Relaxed structures: P63/mmc MoTe2(0001) on Pn-3m Cu2O(111)

3 cells of MoTe2(0001) on 1 of Cu2O(111), with [01-10] along [10-1]; the film is strained by −2.4% and −2.4% in the plane and +2.0% along its normal. The learned potential PET-MAD placed the film on the substrate, for up to three pairs of terminations. DFT then relaxed up to 6 Å on each side of the interface, with the rest of the substrate held and the rest of the film rigid, and the same atoms of each slab alone.

The strained slab of P63/mmc MoTe2(0001) alone (12 Mo and 24 Te atoms), relaxed in r2SCAN+rVV10:
36
Lattice="5.996 0 0 -2.998 5.1927 0 0 0 38.4" pbc="T T F"
Te 2.97 0.333 6.582
Te -0.028 2.064 6.583
Te 2.97 3.794 6.583
Mo 4.968 0.335 8.403
Mo 1.97 2.065 8.403
Mo -1.028 3.796 8.403
Te 2.968 0.334 10.229
Te -0.03 2.065 10.229
Te 2.968 3.795 10.229
Te 4.968 0.329 13.741
Te 1.971 2.06 13.741
Te -1.027 3.791 13.741
Mo 2.968 0.328 15.566
Mo -0.03 2.059 15.566
Mo 2.968 3.79 15.566
Te 4.968 0.329 17.392
Te 1.97 2.06 17.392
Te -1.028 3.791 17.392
Te 2.949 0.297 21.002
Te -0.049 2.027 21.002
Te 2.949 3.758 21.002
Mo 4.949 0.297 22.827
Mo 1.951 2.028 22.827
Mo -1.047 3.759 22.827
Te 2.95 0.295 24.654
Te -0.048 2.026 24.654
Te 2.95 3.757 24.654
Te 4.954 0.29 28.173
Te 1.956 2.021 28.173
Te -1.042 3.752 28.173
Mo 2.952 0.291 29.998
Mo -0.046 2.022 29.998
Mo 2.952 3.752 29.998
Te 4.954 0.291 31.817
Te 1.956 2.022 31.817
Te -1.042 3.752 31.817
